Relaxed structures: Pnma Sb2Se3(100) on I41/a SrWO4(001)

2 cells of Sb2Se3(100) on 3 of SrWO4(001), with [010] along [110]; the film is strained by −1.4% and −4.2% in the plane and +3.2% along its normal. The learned potential PET-MAD placed the film on the substrate, for up to three pairs of terminations. DFT then relaxed up to 6 Å on each side of the interface, with the rest of the substrate held and the rest of the film rigid, and the same atoms of each slab alone.

The interface (84 O, 32 Sb, 48 Se, 21 Sr and 21 W atoms), relaxed in r2SCAN+rVV10:
206
Lattice="5.4062 5.4062 0 -10.8124 5.4062 0 0 0 60.48" pbc="T T F"
O -0.857 1.18 7.447
O -4.556 4.234 7.445
O 0.85 4.234 7.445
O -6.263 6.586 7.447
O -0.857 6.586 7.447
O -4.556 9.64 7.445
W -0.005 0.002 8.446
Sr -2.709 2.704 8.397
Sr 2.697 2.704 8.397
W -5.411 5.408 8.446
W -0.005 5.408 8.446
Sr -2.709 8.11 8.397
O -6.702 4.533 9.363
O -1.295 4.533 9.363
O 4.111 4.533 9.363
O -9.524 6.281 9.365
O -4.118 6.281 9.365
O 1.288 6.281 9.365
O -1.272 1.89 10.352
O -4.139 3.517 10.353
O 1.267 3.517 10.353
O -6.678 7.296 10.352
O -1.272 7.296 10.352
O -4.139 8.923 10.353
W -0.002 2.703 11.314
Sr -8.112 5.406 11.326
Sr -2.705 5.406 11.326
Sr 2.701 5.406 11.326
W -5.409 8.109 11.314
W -0.002 8.109 11.314
O 0.777 1.449 12.313
O -6.186 3.958 12.314
O -0.78 3.958 12.314
O -4.629 6.856 12.313
O 0.777 6.855 12.313
O -6.186 9.364 12.314
O -1.926 1.431 13.313
O -3.48 3.975 13.313
O 1.926 3.975 13.313
O -7.332 6.837 13.313
O -1.926 6.837 13.313
O -3.48 9.382 13.313
Sr 0 0 14.302
W -2.703 2.703 14.302
W 2.703 2.703 14.302
Sr -5.406 5.406 14.302
Sr 0 5.406 14.302
W -2.703 8.109 14.302
O 1.431 1.926 15.29
O -6.837 3.48 15.29
O -1.431 3.48 15.29
O -3.975 7.332 15.29
O 1.431 7.332 15.29
O -6.837 8.886 15.29
O -1.431 0.777 16.274
O -3.975 4.629 16.274
O 1.431 4.629 16.274
O -6.837 6.183 16.274
O -1.431 6.183 16.274
O -3.975 10.035 16.274
Sr -5.406 2.703 17.262
Sr 0 2.703 17.262
W -8.109 5.406 17.262
W -2.703 5.406 17.262
W 2.703 5.406 17.262
Sr -5.406 8.109 17.262
O -7.332 4.134 18.251
O -1.926 4.134 18.251
O 3.48 4.134 18.251
O -8.887 6.678 18.251
O -3.48 6.678 18.251
O 1.926 6.678 18.251
O -0.777 1.272 19.234
O -4.629 4.134 19.234
O 0.777 4.134 19.234
O -6.183 6.678 19.234
O -0.777 6.678 19.234
O -4.629 9.54 19.234
W 0 0 20.223
Sr -2.703 2.703 20.223
Sr 2.703 2.703 20.223
W -5.406 5.406 20.223
W 0 5.406 20.223
Sr -2.703 8.109 20.223
O -6.679 4.629 21.211
O -1.272 4.629 21.211
O 4.134 4.629 21.211
O -9.54 6.183 21.211
O -4.134 6.183 21.211
O 1.272 6.183 21.211
O -1.247 1.911 22.209
O -4.157 3.503 22.189
O 1.246 3.471 22.223
O -6.657 7.315 22.198
O -1.238 7.351 22.211
O -4.167 8.88 22.21
W -5.394 2.728 23.212
W -0.006 2.691 23.224
Sr -8.123 5.384 23.177
Sr -2.68 5.444 23.171
Sr 2.687 5.392 23.179
W -5.417 8.096 23.211
O 0.835 1.443 24.205
O -6.239 3.975 24.185
O -0.813 3.973 24.179
O -4.587 6.84 24.18
O 0.821 6.849 24.165
O -6.248 9.362 24.173
O -3.602 4.013 25.012
O -1.827 1.429 25.077
O -7.215 6.809 25.078
O -3.598 9.392 25.15
O 1.84 3.961 25.197
O -1.835 6.836 25.181
W -2.704 2.756 25.953
Sr -5.386 5.395 26.114
Sr 5.333 5.376 26.105
W -8.116 8.027 26.05
W -2.715 8.126 26.093
Sr 0.027 5.442 26.158
O -3.907 1.982 26.978
O -1.569 3.647 26.962
O 1.578 1.675 27.053
O -6.961 3.59 27.103
O -3.889 7.282 27.107
O -6.918 8.803 27.095
Se -1.472 1.205 28.974
Se 1.085 4.136 29.137
Sb 0.995 1.54 29.885
Sb 3.681 4.154 29.951
Se -2.429 4.891 29.954
Se 0.236 7.581 29.964
Se -6.928 6.668 31.245
Se -4.278 9.443 31.178
Sb -2.996 2.729 31.32
Sb -0.238 5.386 31.351
Sb -6.874 3.89 32.189
Sb -4.159 6.634 32.164
Se 0.31 2.152 32.321
Se 3.013 4.848 32.368
Se -4.372 4.121 33.298
Se -1.7 6.843 33.366
Sb -7.801 7.543 33.541
Sb -5.15 10.315 33.479
Se -7.835 4.879 34.416
Se -5.134 7.602 34.396
Se -2.41 2.156 35.309
Se 0.293 4.859 35.309
Sb -2.337 4.796 36.144
Sb 0.366 7.499 36.144
Se 1.035 1.431 36.32
Se 3.738 4.134 36.32
Se -5.077 4.822 37.31
Se -2.374 7.525 37.31
Sb -1.323 1.082 37.527
Sb 1.38 3.785 37.527
Sb -8.042 5.097 38.299
Sb -5.339 7.8 38.299
Se -1.567 4.043 38.523
Se 1.136 6.746 38.523
Se -7.673 7.433 39.524
Se -4.97 10.136 39.524
Sb -4.319 4.071 39.697
Sb -1.616 6.774 39.697
Se -6.945 4.01 40.515
Se -4.242 6.713 40.515
Se -1.528 1.304 41.494
Se 1.175 4.007 41.494
Sb 1.097 1.364 42.333
Sb 3.8 4.067 42.333
Se -2.272 4.734 42.495
Se 0.431 7.437 42.495
Se -6.971 6.743 43.502
Se -4.268 9.446 43.502
Sb -2.622 2.384 43.705
Sb 0.081 5.087 43.705
Sb -6.711 3.768 44.495
Sb -4.008 6.472 44.495
Se 0.332 2.117 44.713
Se 3.035 4.82 44.713
Se -4.371 4.13 45.712
Se -1.668 6.833 45.712
Sb -7.738 7.487 45.886
Sb -5.035 10.19 45.886
Se -7.807 4.849 46.711
Se -5.104 7.552 46.711
Se -2.41 2.156 47.692
Se 0.293 4.859 47.692
Sb -2.375 4.812 48.562
Sb 0.328 7.515 48.562
Se 1.073 1.377 48.77
Se 3.776 4.08 48.77
Se -5.082 4.831 49.727
Se -2.379 7.534 49.727
Sb -1.368 1.107 49.891
Sb 1.335 3.81 49.891
Se -1.544 3.998 50.881
Sb -8.204 5.251 50.929
Se 1.159 6.701 50.881
Sb -5.501 7.954 50.929
Sb -4.368 4.111 52.103
Sb -1.665 6.814 52.103
Se -7.777 7.526 52.195
Se -5.074 10.229 52.195
Se -6.924 3.97 53.042
Se -4.221 6.673 53.042

The strained slab of Pnma Sb2Se3(100) alone (32 Sb and 48 Se atoms), relaxed in r2SCAN+rVV10:
80
Lattice="5.4062 5.4062 0 -10.8124 5.4062 0 0 0 38.4" pbc="T T F"
Se -1.596 1.324 7.216
Se 1.107 4.027 7.215
Sb 0.956 1.474 8.133
Sb 3.659 4.177 8.132
Se -2.428 4.863 8.051
Se 0.275 7.567 8.051
Sb -2.876 2.608 9.336
Sb -0.173 5.312 9.335
Se -7.02 6.749 9.361
Se -4.317 9.452 9.361
Sb -6.835 3.86 10.342
Sb -4.132 6.563 10.342
Se 0.268 2.165 10.513
Se 2.972 4.867 10.513
Se -4.397 4.125 11.463
Se -1.694 6.828 11.462
Sb -7.83 7.554 11.685
Sb -5.126 10.258 11.686
Se -5.153 7.586 12.55
Se -7.856 4.883 12.55
Se -2.452 2.179 13.471
Se 0.251 4.882 13.471
Sb -2.379 4.82 14.306
Sb 0.324 7.523 14.306
Se 0.993 1.455 14.482
Se 3.696 4.158 14.482
Se -5.119 4.845 15.472
Se -2.416 7.548 15.472
Sb -1.365 1.105 15.689
Sb 1.338 3.808 15.689
Sb -8.084 5.12 16.461
Sb -5.381 7.823 16.461
Se -1.609 4.066 16.685
Se 1.094 6.769 16.685
Se -7.715 7.456 17.686
Se -5.012 10.16 17.686
Sb -4.361 4.095 17.859
Sb -1.658 6.798 17.859
Se -6.987 4.034 18.677
Se -4.284 6.737 18.677
Se -1.57 1.327 19.656
Se 1.133 4.03 19.656
Sb 1.055 1.388 20.494
Sb 3.759 4.091 20.494
Se -2.314 4.757 20.657
Se 0.389 7.46 20.657
Se -7.013 6.767 21.664
Se -4.31 9.47 21.664
Sb -2.664 2.407 21.867
Sb 0.039 5.11 21.867
Sb -6.753 3.792 22.657
Sb -4.05 6.495 22.657
Se 0.29 2.14 22.875
Se 2.993 4.843 22.875
Se -4.413 4.154 23.874
Se -1.71 6.857 23.874
Sb -7.78 7.51 24.048
Sb -5.077 10.213 24.048
Se -7.848 4.872 24.873
Se -5.145 7.575 24.873
Se -2.452 2.179 25.854
Se 0.251 4.882 25.854
Sb -2.417 4.835 26.724
Sb 0.286 7.539 26.724
Se 1.031 1.4 26.932
Se 3.734 4.103 26.932
Se -5.124 4.854 27.889
Se -2.421 7.557 27.889
Sb -1.41 1.131 28.053
Sb 1.293 3.834 28.053
Se -1.586 4.022 29.043
Se 1.117 6.725 29.043
Sb -8.246 5.274 29.09
Sb -5.543 7.977 29.09
Sb -4.41 4.134 30.265
Sb -1.706 6.838 30.265
Se -7.819 7.549 30.357
Se -5.116 10.252 30.357
Se -6.966 3.993 31.204
Se -4.263 6.696 31.204
